Relaxed structures from a DFT study of an O vacancy in amorphous In-Zn oxide (In:Zn = 1:3)

They can include metastable forms and reference structures, such as a clean host or a free molecule. Learned potentials proposed many of the starting structures, and made any amorphous part.

A periodic cell (In18O80Zn54, charge +2), relaxed in HSE06:
152
Lattice="12.3941 0 0 0 12.3941 0 0 0 12.3941" pbc="T T T"
O 2.778 6.799 0.051
Zn 8.045 9.896 0.105
Zn 9.385 0.512 0.288
Zn 0.808 11.905 0.318
Zn 10.538 7.436 0.405
O 10.063 9.302 0.384
Zn 1.346 8.326 0.465
Zn 8.956 4.813 0.646
O 8.899 2.853 0.694
O 0.8 4.667 0.905
O 8.115 11.629 0.963
O 0.584 1.405 1.087
O 5.9 1.766 1.205
O 6.982 4.996 1.241
O 4.667 11.314 1.255
Zn 6.345 12.224 1.422
O 12.188 7.707 1.536
O 7.014 8.959 1.47
O 10.129 5.903 1.644
In 6.546 7.008 1.556
O 3.414 3.947 1.663
O 0.27 11.003 1.901
Zn 7.205 3.088 1.982
Zn 3.053 6.818 1.99
O 2.504 8.774 2.026
In 1.39 2.99 2.124
O 10.133 0.813 2.231
Zn 4.342 2.148 2.234
In 11.302 9.547 2.221
Zn 10.206 2.719 2.305
Zn 3.889 10.028 2.305
Zn 11.958 0.326 2.55
In 12.227 5.748 2.454
O 4.848 6.695 2.779
O 11.915 3.507 2.976
Zn 4.737 4.754 3.047
Zn 8.823 12.021 2.996
Zn 7.992 9.14 3.065
O 6.951 0.101 3.324
O 2.726 1.822 3.31
O 9.65 10.175 3.336
O 8.751 3.587 3.353
O 1.711 6.254 3.356
O 7.851 7.12 3.376
O 5.691 3.071 3.511
In 9.189 5.6 3.583
Zn 1.599 8.316 3.727
O 12.225 8.984 4.149
O 4.644 9.828 4.067
O 11.123 5.762 4.318
Zn 6.04 11.103 4.304
O 0.013 0.252 4.431
Zn 4.799 7.836 4.432
Zn 6.429 1.541 4.514
Zn 1.966 0.546 4.766
Zn 3.382 3.022 4.784
Zn 11.933 3.92 4.906
O 7.413 9.778 4.853
O 4.226 4.757 5
Zn 0.226 10.695 4.987
O 2.934 8.006 5.16
Zn 8.821 3.207 5.258
O 1.486 3.869 5.343
Zn 11.421 7.501 5.258
In 2.321 5.871 5.405
Zn 7.726 7.256 5.357
O 9.186 12.315 5.403
In 9.452 10.126 5.493
O 2.069 11.105 5.56
O 7.973 5.248 5.689
O 5.954 0.082 5.805
Zn 6.022 4.313 5.775
O 9.578 7.977 5.792
Zn 3.515 9.847 5.753
O 10.605 2.834 5.86
O 3.23 1.529 6.02
O 7.155 2.634 5.986
O 5.929 7.562 6.045
In 11.066 0.667 6.11
O 0.523 6.824 6.285
O 11.233 10.788 6.421
Zn 6.449 9.409 6.605
Zn 7.703 12.111 6.572
O 0.628 0.87 7.05
In 1.66 2.642 7.088
O 4.871 10.402 7.146
In 4.531 0.348 7.27
O 3.109 6.255 7.356
O 8.203 9.791 7.416
Zn 1.765 7.838 7.472
Zn 1.686 11.456 7.456
Zn 5.019 6.599 7.553
Zn 7.308 2.069 7.842
Zn 10.544 3.287 7.846
O 5.95 4.828 7.777
In 8.067 5.151 7.825
Zn 11.944 6.033 7.796
Zn 9.299 8.098 7.771
O 0.176 3.931 7.969
O 10.625 1.279 8.225
O 10.21 5.297 8.178
O 2.385 9.479 8.161
Zn 11.265 10.115 8.274
O 7.721 0.019 8.46
O 5.546 1.724 8.543
O 2.998 3.354 8.472
O 8.571 3.26 8.645
O 11.023 8.226 8.573
O 3.063 12.294 8.633
Zn 4.292 9.479 8.732
Zn 12.296 0.569 8.93
O 8.169 6.964 8.915
O 0.385 11.118 8.94
In 2.254 5.242 9.005
O 0.959 6.841 9.017
O 5.2 7.792 9.108
Zn 8.19 10.412 9.239
In 4.904 3.628 9.29
Zn 9.525 0.317 9.446
O 10.043 10.836 9.676
Zn 0.144 3.273 9.761
Zn 9.706 6.11 9.943
Zn 6.6 0.506 10
Zn 12.13 7.792 10.136
Zn 6.925 7.887 10.125
In 1.817 10.201 10.116
O 0.833 1.552 10.277
O 3.954 5.366 10.342
In 2.89 1.048 10.358
O 1.22 4.577 10.701
O 3.747 9.472 10.744
O 7.359 9.638 10.718
In 8.751 3.04 10.826
O 6.396 3.381 10.789
O 8.416 1.004 10.89
O 4.999 0.286 10.965
In 4.19 7.391 10.981
O 10.992 3.241 11.062
O 8.557 5.106 11.156
O 11.095 6.513 11.211
O 3.611 2.756 11.264
O 0.429 9.196 11.335
Zn 10.905 10.435 11.386
O 2.275 11.734 11.506
Zn 6.584 5.092 11.62
Zn 5.336 2.077 11.848
Zn 11.986 4.881 11.773
O 6.077 6.949 11.789
Zn 4.234 11.083 11.834
Zn 11.919 1.694 11.852
O 11.191 12.281 11.932
In 2.766 4.58 12.091

A periodic cell (In18O80Zn54, charge +2), relaxed in r2SCAN:
152
Lattice="12.3941 0 0 0 12.3941 0 0 0 12.3941" pbc="T T T"
O 2.726 6.796 0.041
Zn 7.975 9.952 0.061
Zn 9.168 0.656 0.29
Zn 10.463 7.448 0.409
O 10.01 9.331 0.394
Zn 1.329 8.326 0.466
Zn 1.242 11.936 0.563
O 8.817 2.832 0.693
Zn 8.905 4.815 0.682
O 0.726 4.672 0.939
O 8.005 11.67 0.954
O 0.549 1.343 1.121
O 6.93 5.008 1.237
O 4.57 11.386 1.226
O 5.832 1.853 1.258
O 6.946 9.025 1.447
In 6.52 7.044 1.545
O 12.148 7.715 1.508
Zn 6.249 12.293 1.453
Zn 4.02 2.206 1.747
O 10.073 5.92 1.674
O 3.337 4.138 1.8
O 0.216 11.041 1.827
Zn 3.014 6.766 1.994
O 2.487 8.773 2.028
Zn 7.143 3.136 2.059
O 10.086 0.815 2.2
In 1.283 3.005 2.162
In 11.285 9.542 2.221
Zn 10.178 2.725 2.258
Zn 3.896 10.016 2.258
In 12.164 5.78 2.476
Zn 11.88 0.313 2.579
O 4.819 6.731 2.778
O 11.832 3.494 3.017
Zn 7.973 9.19 3.018
Zn 8.778 12.028 2.97
Zn 4.74 4.774 3.069
O 2.713 1.824 3.223
O 6.921 0.123 3.324
O 7.844 7.176 3.341
O 9.635 10.211 3.326
O 8.772 3.569 3.354
O 1.653 6.292 3.375
O 5.875 3.277 3.691
In 9.142 5.602 3.67
Zn 1.616 8.329 3.755
O 4.607 9.839 4.046
O 12.227 8.998 4.145
Zn 6.001 11.108 4.277
O 0.015 0.239 4.435
O 11.115 5.764 4.367
Zn 4.773 7.847 4.412
Zn 6.36 1.57 4.49
Zn 1.969 0.555 4.734
Zn 3.384 3.023 4.684
O 7.393 9.791 4.833
Zn 11.928 3.937 4.948
O 4.161 4.771 4.998
Zn 0.234 10.688 5.012
Zn 8.918 2.959 5.169
O 2.928 8.002 5.212
O 1.466 3.824 5.346
Zn 7.687 7.358 5.323
Zn 11.426 7.516 5.277
In 2.29 5.842 5.409
O 9.198 12.36 5.373
In 9.431 10.149 5.498
Zn 6.128 4.272 5.557
O 7.959 5.331 5.604
O 2.077 11.124 5.562
O 5.902 0.096 5.754
O 9.58 7.989 5.782
Zn 3.509 9.846 5.77
O 10.659 2.811 5.928
O 3.231 1.552 5.979
O 7.281 2.552 5.993
O 5.89 7.618 6.031
In 11.082 0.643 6.176
O 0.53 6.855 6.32
O 11.231 10.777 6.44
Zn 7.677 12.222 6.498
Zn 6.442 9.457 6.606
O 0.632 0.853 7.092
In 1.717 2.611 7.123
O 4.865 10.426 7.159
In 4.517 0.344 7.273
O 3.085 6.119 7.401
O 8.198 9.752 7.407
Zn 4.986 6.59 7.467
Zn 1.821 7.807 7.512
Zn 1.695 11.449 7.469
O 5.974 4.847 7.606
In 8.105 5.169 7.718
Zn 9.281 8.118 7.778
Zn 7.432 2.011 7.85
Zn 10.549 3.279 7.897
Zn 11.889 6.223 7.857
O 0.328 3.961 8.045
O 2.403 9.484 8.148
O 10.256 5.267 8.196
O 10.598 1.28 8.324
Zn 11.27 10.058 8.282
O 7.738 12.376 8.406
O 5.601 1.754 8.461
O 11.051 8.133 8.538
O 8.563 3.314 8.648
Zn 4.31 9.468 8.735
O 3.044 12.316 8.66
O 2.998 3.077 8.774
O 8.163 6.95 8.902
O 0.373 11.094 8.941
Zn 12.298 0.551 8.965
In 2.155 5.128 9.034
In 5 3.703 9.091
O 1.014 6.877 9.101
O 5.162 7.735 9.074
Zn 8.15 10.484 9.199
Zn 9.687 0.265 9.747
O 10.031 10.708 9.665
Zn 0.039 3.228 9.795
Zn 6.57 0.504 9.897
Zn 9.667 6.102 9.952
Zn 6.899 7.901 10.089
In 1.829 10.223 10.13
Zn 12.137 7.809 10.192
O 0.793 1.529 10.339
In 2.888 1.197 10.36
O 3.921 5.249 10.36
O 6.292 3.435 10.75
O 3.771 9.474 10.729
O 7.295 9.672 10.672
O 8.24 1.064 10.839
In 8.733 3.068 10.806
O 1.168 4.507 10.76
O 4.987 0.359 10.908
In 4.135 7.337 10.939
O 10.948 3.22 11.116
O 8.515 5.124 11.186
O 11.06 6.52 11.22
O 0.405 9.241 11.362
Zn 10.89 10.483 11.438
O 2.348 11.772 11.492
O 10.762 0.053 11.612
Zn 6.527 5.114 11.619
Zn 5.395 2.091 11.806
Zn 11.923 4.872 11.799
O 6.048 6.976 11.763
Zn 4.292 11.112 11.763
Zn 11.887 1.585 11.892
O 3.409 2.5 11.988
In 2.719 4.561 12.147

A periodic cell (In18O80Zn54, charge +2), relaxed in HSE06:
152
Lattice="12.3941 0 0 0 12.3941 0 0 0 12.3941" pbc="T T T"
O 2.755 6.79 0.047
Zn 7.998 9.933 0.077
Zn 9.177 0.675 0.294
Zn 10.505 7.45 0.412
O 10.044 9.329 0.402
Zn 1.336 8.308 0.461
Zn 1.249 11.944 0.564
O 8.853 2.84 0.699
Zn 8.921 4.809 0.651
O 0.758 4.663 0.923
O 8.037 11.659 0.952
O 0.576 1.349 1.101
O 5.868 1.8 1.21
O 6.955 5.008 1.237
O 4.606 11.318 1.21
Zn 6.266 12.253 1.433
In 6.525 7.024 1.538
O 12.168 7.704 1.532
O 6.99 8.978 1.451
O 10.108 5.896 1.645
O 3.37 4.043 1.755
O 0.212 11.042 1.819
Zn 7.172 3.107 1.998
Zn 3.028 6.79 1.991
O 2.488 8.771 2.027
In 1.365 2.986 2.114
O 10.092 0.822 2.217
Zn 4.306 2.232 2.207
In 11.302 9.542 2.219
Zn 10.188 2.726 2.307
Zn 3.911 9.996 2.276
In 12.203 5.75 2.463
Zn 11.892 0.322 2.567
O 4.834 6.727 2.775
Zn 8.781 12.006 2.939
O 11.9 3.483 2.992
Zn 7.989 9.149 3.036
Zn 4.722 4.793 3.082
O 6.922 0.101 3.319
O 2.702 1.824 3.296
O 9.646 10.189 3.321
O 8.744 3.591 3.352
O 1.682 6.268 3.374
O 7.847 7.136 3.35
O 5.696 3.103 3.544
In 9.171 5.606 3.602
Zn 1.606 8.317 3.743
O 12.226 8.999 4.135
O 4.624 9.836 4.057
O 11.116 5.76 4.325
Zn 6.026 11.102 4.309
O 12.378 0.239 4.436
Zn 4.782 7.848 4.426
Zn 6.425 1.539 4.518
Zn 1.934 0.556 4.777
Zn 3.346 3.036 4.772
O 7.402 9.765 4.833
Zn 11.934 3.911 4.921
O 4.205 4.766 5.017
Zn 0.212 10.695 5.015
Zn 8.85 3.166 5.241
Zn 11.416 7.511 5.25
O 2.93 8.002 5.19
Zn 7.712 7.298 5.33
O 1.475 3.86 5.38
In 2.29 5.866 5.418
O 9.173 12.316 5.418
In 9.438 10.136 5.479
O 7.982 5.274 5.643
O 2.057 11.113 5.564
Zn 6.049 4.293 5.703
O 5.945 0.078 5.801
O 9.572 7.989 5.789
Zn 3.503 9.856 5.755
O 10.617 2.827 5.894
O 3.211 1.545 6.019
O 7.187 2.626 5.977
O 5.913 7.575 6.03
In 11.037 0.652 6.158
O 0.515 6.858 6.299
O 11.217 10.769 6.434
Zn 6.431 9.415 6.598
Zn 7.692 12.087 6.59
O 0.605 0.858 7.055
In 1.668 2.616 7.129
O 4.859 10.406 7.146
In 4.528 0.364 7.267
O 3.079 6.173 7.381
O 8.177 9.801 7.403
Zn 4.984 6.606 7.511
Zn 1.793 7.823 7.501
Zn 1.687 11.448 7.471
O 5.965 4.867 7.695
Zn 7.393 2.02 7.828
In 8.092 5.177 7.769
Zn 11.871 6.222 7.84
Zn 9.271 8.144 7.78
Zn 10.569 3.29 7.874
O 0.241 3.923 8.03
O 10.227 5.291 8.191
O 2.382 9.487 8.163
O 10.584 1.27 8.296
Zn 11.26 10.082 8.283
O 7.722 0.013 8.463
O 5.573 1.773 8.47
O 11.038 8.158 8.536
O 2.981 3.203 8.644
O 8.56 3.305 8.627
O 3.049 12.33 8.624
Zn 4.286 9.48 8.733
Zn 12.279 0.553 8.932
O 8.158 6.973 8.902
O 0.374 11.101 8.947
In 2.165 5.168 9.011
O 0.984 6.869 9.063
O 5.171 7.77 9.087
In 4.957 3.697 9.156
Zn 8.142 10.494 9.222
Zn 9.662 0.283 9.729
O 10.022 10.728 9.668
Zn 0.088 3.24 9.813
Zn 6.559 0.575 9.947
Zn 9.672 6.118 9.946
Zn 6.897 7.906 10.105
In 1.808 10.207 10.133
Zn 12.126 7.804 10.173
In 2.873 1.143 10.325
O 0.793 1.518 10.302
O 3.909 5.311 10.329
O 1.166 4.569 10.733
O 3.742 9.46 10.731
O 7.311 9.664 10.691
In 8.75 3.074 10.786
O 6.279 3.423 10.765
O 4.962 0.349 10.91
O 8.254 1.095 10.855
In 4.149 7.354 10.945
O 10.958 3.231 11.108
O 8.517 5.113 11.161
O 11.059 6.526 11.217
O 0.419 9.212 11.355
Zn 10.869 10.509 11.44
O 2.334 11.754 11.478
O 10.765 0.068 11.614
Zn 6.535 5.1 11.619
O 3.408 2.63 11.652
Zn 5.273 2.116 11.844
Zn 11.932 4.878 11.792
O 6.042 6.961 11.773
Zn 4.286 11.105 11.753
Zn 11.898 1.59 11.869
In 2.725 4.572 12.113

A periodic cell (In18O80Zn54, charge +2), relaxed in r2SCAN:
152
Lattice="12.3941 0 0 0 12.3941 0 0 0 12.3941" pbc="T T T"
O 2.821 6.796 0.019
Zn 8.099 9.913 0.022
Zn 10.461 7.4 0.438
Zn 1.367 8.282 0.449
O 9.944 9.247 0.433
Zn 9.006 0.758 0.503
O 8.817 2.861 0.717
Zn 8.889 4.844 0.699
O 0.871 4.689 0.895
Zn 1.487 11.938 0.919
O 0.41 1.369 0.992
O 11.989 11.101 1.019
O 5.927 1.773 1.085
O 6.92 5.013 1.236
O 4.762 11.195 1.284
O 7.114 9.051 1.429
Zn 6.329 12.22 1.424
In 6.584 7.084 1.528
O 12.158 7.714 1.504
O 3.577 4.053 1.595
O 10.121 5.873 1.68
In 1.305 2.964 2.036
Zn 7.14 3.099 2.003
Zn 3.124 6.843 1.97
O 2.515 8.762 1.963
Zn 4.362 2.216 2.06
O 9.943 0.793 2.227
In 11.27 9.554 2.225
Zn 10.168 2.739 2.33
Zn 11.82 0.237 2.391
In 12.241 5.756 2.44
Zn 3.548 10.39 2.495
O 2.008 11.562 2.701
O 4.908 6.741 2.793
O 11.864 3.491 2.94
Zn 4.843 4.777 3.025
Zn 8.057 9.208 3.048
O 2.74 1.95 3.135
O 7.026 0.062 3.271
O 1.736 6.273 3.318
O 7.892 7.175 3.337
O 8.71 3.578 3.37
O 9.68 10.27 3.413
O 5.689 2.977 3.506
Zn 8.939 12.197 3.545
In 9.175 5.603 3.657
Zn 1.658 8.352 3.666
O 12.26 9.014 4.072
O 4.64 9.919 4.093
O 12.234 0.152 4.278
Zn 2.107 0.292 4.285
O 11.152 5.742 4.321
Zn 6.12 11.082 4.346
Zn 4.824 7.951 4.383
Zn 6.474 1.506 4.598
Zn 3.442 2.977 4.676
Zn 11.943 3.896 4.881
O 7.447 9.673 4.879
O 4.254 4.731 4.97
Zn 0.254 10.703 4.97
Zn 11.494 7.508 5.145
O 2.942 8.032 5.129
Zn 8.783 3.192 5.285
O 1.483 3.897 5.301
In 2.382 5.881 5.346
Zn 7.665 7.337 5.311
O 9.136 12.31 5.53
In 9.453 10.085 5.619
O 2.049 11.094 5.603
O 7.977 5.312 5.67
O 3.228 1.422 5.817
O 10.591 2.815 5.8
Zn 5.975 4.251 5.838
O 9.639 7.939 5.75
Zn 3.517 9.869 5.758
O 6.159 0.023 5.884
In 11.093 0.639 6.053
O 7.161 2.66 6.088
O 5.907 7.652 6.059
O 0.539 6.821 6.23
O 11.283 10.743 6.466
Zn 6.491 9.466 6.696
O 0.608 0.884 7.024
In 1.729 2.593 6.965
Zn 7.772 12.022 7
In 4.543 0.347 7.191
O 4.859 10.431 7.159
O 3.125 6.349 7.329
Zn 1.726 7.886 7.411
Zn 1.69 11.517 7.438
Zn 5.044 6.654 7.524
O 8.222 10.083 7.466
Zn 12.093 5.719 7.625
Zn 9.706 7.507 7.604
Zn 10.532 3.102 7.807
O 5.929 4.881 7.781
In 8.033 5.136 7.82
O 0.026 3.777 7.904
O 10.559 1.116 8.147
Zn 7.278 2.038 8.079
O 10.204 5.59 8.067
O 2.344 9.465 8.213
O 5.406 1.877 8.291
O 2.898 3.449 8.422
Zn 11.373 10.269 8.357
O 8.709 3.285 8.645
O 3.057 12.336 8.598
Zn 4.262 9.519 8.73
O 7.75 0.235 8.883
Zn 12.296 0.686 8.893
O 0.808 6.817 8.898
O 8.169 6.996 8.889
O 10.649 8.556 8.88
In 2.352 5.39 9.012
O 0.468 11.24 8.991
O 5.19 7.833 9.092
In 4.874 3.599 9.279
Zn 8.941 9.736 9.288
Zn 9.574 0.22 9.572
Zn 0.3 3.331 9.754
Zn 9.692 6.143 9.979
Zn 6.914 7.929 10.044
Zn 12.09 7.832 10.065
O 10.312 10.906 10.079
In 1.847 10.26 10.18
O 0.803 1.554 10.337
O 4.078 5.381 10.334
In 2.915 1.019 10.354
O 7.449 9.748 10.524
Zn 6.85 11.741 10.462
O 6.573 3.315 10.696
O 1.353 4.657 10.685
O 3.788 9.508 10.741
O 5.11 0.112 10.834
In 8.988 3.084 10.822
O 11.135 3.523 11.016
In 4.249 7.439 11.009
O 9.92 1.185 11.22
O 3.78 2.712 11.167
O 8.586 5.134 11.192
O 11.099 6.596 11.207
O 0.475 9.136 11.31
Zn 5.583 1.862 11.602
Zn 6.6 5.048 11.577
O 2.355 11.771 11.607
Zn 12.121 5.048 11.747
O 6.176 6.977 11.743
Zn 11.204 10.388 11.709
Zn 11.768 1.753 11.786
Zn 4.283 11.059 11.898
In 2.915 4.572 12.071
O 7.686 11.865 12.391

A periodic cell (In18O80Zn54, charge +2), relaxed in HSE06:
152
Lattice="12.3941 0 0 0 12.3941 0 0 0 12.3941" pbc="T T T"
O 2.826 6.815 0.015
Zn 8.081 9.902 0.039
Zn 10.499 7.399 0.438
O 9.953 9.235 0.444
Zn 8.952 0.773 0.475
Zn 1.418 8.261 0.481
O 8.798 2.853 0.696
Zn 8.942 4.834 0.684
O 0.304 1.29 0.937
O 0.892 4.648 0.924
Zn 1.476 11.922 0.918
O 12.009 11.042 1.047
O 5.896 1.78 1.055
O 7.008 5.049 1.21
O 4.823 11.082 1.216
Zn 6.279 12.244 1.422
O 12.192 7.702 1.516
O 7.158 9.003 1.454
O 3.812 4.343 1.553
In 6.596 7.065 1.556
O 10.186 5.857 1.656
Zn 4.365 2.449 1.984
In 1.108 2.867 1.979
Zn 7.13 3.138 1.959
Zn 3.2 6.714 1.985
O 2.585 8.694 1.994
O 9.895 0.763 2.205
In 11.284 9.511 2.243
Zn 11.745 0.166 2.377
Zn 10.091 2.7 2.357
In 12.3 5.765 2.45
Zn 3.592 10.354 2.46
O 2.109 11.607 2.671
O 11.787 3.472 2.943
O 4.978 6.735 2.886
O 2.693 2.072 2.952
Zn 8.081 9.172 3.086
O 7.016 0.071 3.253
Zn 4.98 4.81 3.259
O 5.727 2.998 3.441
O 8.704 3.64 3.354
O 1.78 6.235 3.355
O 7.935 7.156 3.366
O 9.711 10.242 3.423
Zn 8.915 12.151 3.534
In 9.26 5.628 3.624
Zn 1.714 8.314 3.678
O 12.311 9.003 4.066
O 4.641 9.933 4.109
O 12.222 0.131 4.253
Zn 2.1 0.252 4.284
O 11.221 5.77 4.29
Zn 6.117 11.104 4.346
Zn 4.859 7.979 4.424
Zn 6.511 1.55 4.543
Zn 3.18 3.004 4.57
Zn 11.905 3.894 4.881
O 7.457 9.723 4.884
Zn 0.236 10.691 4.992
O 4.183 4.584 5.11
Zn 11.53 7.52 5.163
O 2.973 8.009 5.173
Zn 8.753 3.366 5.295
O 1.428 3.89 5.345
Zn 7.726 7.266 5.342
In 2.377 5.868 5.395
O 9.138 12.296 5.512
In 9.456 10.096 5.636
O 2.031 11.069 5.622
O 3.147 1.413 5.72
O 8.342 5.38 5.723
O 10.561 2.81 5.791
O 9.696 7.991 5.777
Zn 3.52 9.877 5.762
O 6.134 0.068 5.861
In 11.072 0.652 6.024
O 7.186 2.663 6.067
O 5.978 7.648 6.078
Zn 5.516 3.725 6.326
O 0.558 6.811 6.261
O 11.278 10.765 6.476
Zn 6.505 9.473 6.689
O 0.575 0.891 7.002
In 1.711 2.578 6.999
Zn 7.751 12.027 6.964
In 4.514 0.403 7.104
O 4.867 10.454 7.164
O 3.144 6.342 7.359
Zn 1.762 7.88 7.43
Zn 5.069 6.662 7.527
O 8.226 10.117 7.475
Zn 1.698 11.531 7.45
Zn 9.743 7.49 7.615
Zn 12.114 5.709 7.66
Zn 10.522 3.092 7.787
In 8.038 5.152 7.793
O 5.338 2.192 7.898
O 0.018 3.759 7.928
O 5.945 4.913 7.872
Zn 7.278 2.06 8.044
O 10.53 1.103 8.125
O 10.236 5.602 8.117
O 2.349 9.482 8.229
O 2.881 3.477 8.423
Zn 11.381 10.29 8.363
O 3.045 0.128 8.508
O 8.7 3.311 8.64
Zn 4.268 9.515 8.723
O 7.668 0.286 8.849
Zn 12.266 0.669 8.86
O 0.838 6.82 8.923
O 8.178 6.998 8.88
O 10.668 8.572 8.889
In 2.361 5.402 9.043
O 0.495 11.242 9.008
O 5.185 7.837 9.11
Zn 8.956 9.72 9.29
In 4.84 3.612 9.355
Zn 9.515 0.215 9.528
Zn 0.304 3.347 9.777
Zn 9.696 6.126 9.982
Zn 6.916 7.912 10.046
Zn 12.088 7.816 10.076
O 10.311 10.931 10.073
In 1.829 10.214 10.197
O 0.764 1.546 10.31
In 2.849 1.018 10.351
O 4.065 5.388 10.359
O 7.463 9.735 10.523
Zn 6.848 11.713 10.464
O 5.094 0.121 10.746
O 6.531 3.305 10.681
O 1.369 4.654 10.717
O 3.769 9.498 10.734
In 8.983 3.094 10.797
O 11.129 3.516 11.033
In 4.261 7.448 11.027
O 9.844 1.196 11.171
O 3.743 2.693 11.159
O 8.585 5.112 11.18
O 11.107 6.578 11.213
O 0.481 9.116 11.333
Zn 5.557 1.834 11.591
Zn 6.611 5.046 11.595
O 2.344 11.766 11.583
Zn 11.7 1.71 11.722
Zn 11.196 10.355 11.714
Zn 12.127 5.032 11.764
O 6.168 6.981 11.757
Zn 4.28 11.076 11.851
In 2.927 4.603 12.103
O 7.655 11.855 12.38

A periodic cell (In18O80Zn54, charge +2), relaxed in r2SCAN:
152
Lattice="12.3941 0 0 0 12.3941 0 0 0 12.3941" pbc="T T T"
Zn 8.062 9.885 0.038
O 7.659 11.847 0.006
O 2.849 6.751 0.087
Zn 10.461 7.41 0.437
O 9.916 9.243 0.438
Zn 8.975 0.754 0.495
Zn 1.411 8.245 0.466
O 8.812 2.859 0.719
Zn 8.919 4.842 0.714
Zn 1.41 11.892 0.81
O 0.386 1.342 0.946
O 0.748 4.709 0.863
O 11.913 11.116 0.971
O 5.893 1.758 1.124
O 4.763 11.17 1.225
O 6.957 5.025 1.253
O 12.172 7.74 1.5
O 7.08 9.048 1.465
Zn 6.305 12.214 1.453
O 3.248 3.841 1.579
In 6.591 7.07 1.571
O 10.139 5.892 1.68
In 1.283 2.939 1.979
Zn 7.144 3.101 1.976
Zn 3.186 6.728 2.041
O 2.611 8.661 1.97
Zn 4.346 2.31 2.108
O 9.89 0.799 2.224
In 11.279 9.565 2.223
Zn 11.749 0.239 2.324
Zn 10.148 2.739 2.365
In 12.262 5.768 2.436
Zn 3.583 10.327 2.432
O 1.936 11.366 2.542
O 4.964 6.651 2.927
O 11.868 3.441 2.95
Zn 8.061 9.206 3.067
O 2.658 1.803 3.199
O 7.004 0.09 3.292
O 1.751 6.262 3.347
O 8.7 3.613 3.368
O 7.907 7.178 3.357
O 9.685 10.274 3.412
O 5.723 3.011 3.474
Zn 5.23 4.855 3.581
Zn 1.684 8.357 3.646
Zn 8.916 12.195 3.553
In 9.232 5.628 3.66
Zn 1.914 0.172 4.02
O 12.291 9.024 4.067
O 4.643 9.938 4.084
O 12.196 0.114 4.213
O 11.212 5.757 4.303
Zn 4.825 7.986 4.441
Zn 6.121 11.1 4.367
Zn 6.484 1.554 4.619
Zn 3.17 3.045 4.558
Zn 11.908 3.881 4.882
O 7.45 9.697 4.889
Zn 0.25 10.689 5.002
Zn 11.513 7.521 5.141
O 4.138 4.654 5.164
O 2.933 8.079 5.158
Zn 8.68 3.325 5.308
O 1.427 3.899 5.331
Zn 7.704 7.317 5.335
In 2.353 5.898 5.383
O 2.083 11.226 5.526
O 9.153 12.313 5.525
In 9.47 10.101 5.623
O 8.279 5.388 5.683
O 9.681 7.982 5.75
Zn 3.513 9.936 5.747
O 10.524 2.84 5.79
O 6.175 0.036 5.903
In 11.098 0.701 6.018
O 3.695 1.962 6.111
O 5.944 7.644 6.081
O 7.121 2.665 6.161
O 0.541 6.846 6.249
Zn 5.206 3.412 6.521
O 11.304 10.79 6.465
Zn 6.509 9.468 6.702
O 0.66 0.956 6.947
In 1.808 2.659 7.036
Zn 7.8 12.03 6.99
O 4.873 10.44 7.174
In 4.627 0.363 7.266
O 3.117 6.399 7.354
Zn 1.733 7.932 7.397
Zn 1.705 11.573 7.393
Zn 5.053 6.607 7.505
O 8.232 10.1 7.466
Zn 9.706 7.441 7.582
In 7.936 5.09 7.737
Zn 12.109 5.756 7.66
Zn 10.527 3.182 7.786
O 0.054 3.808 7.899
O 5.843 4.828 7.873
O 10.578 1.16 8.12
Zn 7.358 2.02 8.119
O 10.226 5.555 8.083
O 2.359 9.541 8.143
O 5.455 2.033 8.251
Zn 11.377 10.275 8.345
O 3.038 0.068 8.536
O 2.929 3.52 8.524
O 8.709 3.32 8.667
Zn 4.267 9.46 8.709
Zn 12.32 0.724 8.827
O 8.131 6.944 8.827
O 10.632 8.559 8.838
O 7.759 0.227 8.887
O 0.827 6.896 8.912
O 0.48 11.273 8.943
In 2.363 5.461 9.051
O 5.173 7.788 9.107
Zn 8.945 9.715 9.277
Zn 9.61 0.232 9.541
In 4.875 3.619 9.475
Zn 0.266 3.367 9.748
Zn 9.653 6.091 9.94
Zn 6.917 7.895 10.018
O 10.317 10.905 10.048
Zn 12.046 7.853 10.067
In 1.819 10.234 10.14
In 2.87 1.045 10.344
O 0.779 1.581 10.311
O 4.049 5.392 10.428
O 7.457 9.715 10.521
Zn 6.876 11.713 10.473
O 1.295 4.71 10.673
O 3.757 9.482 10.721
O 5.117 0.101 10.763
In 8.954 3.083 10.835
O 6.585 3.286 10.803
O 11.098 3.522 10.995
In 4.261 7.439 11.065
O 9.887 1.177 11.211
O 3.776 2.687 11.199
O 8.581 5.138 11.213
O 11.036 6.624 11.178
O 0.485 9.129 11.324
O 2.346 11.764 11.536
Zn 6.62 5.059 11.628
Zn 5.569 1.793 11.651
Zn 12.036 5.075 11.728
Zn 11.158 10.37 11.691
Zn 11.73 1.756 11.755
O 6.192 6.989 11.771
Zn 4.274 11.063 11.841
In 2.813 4.562 12.084
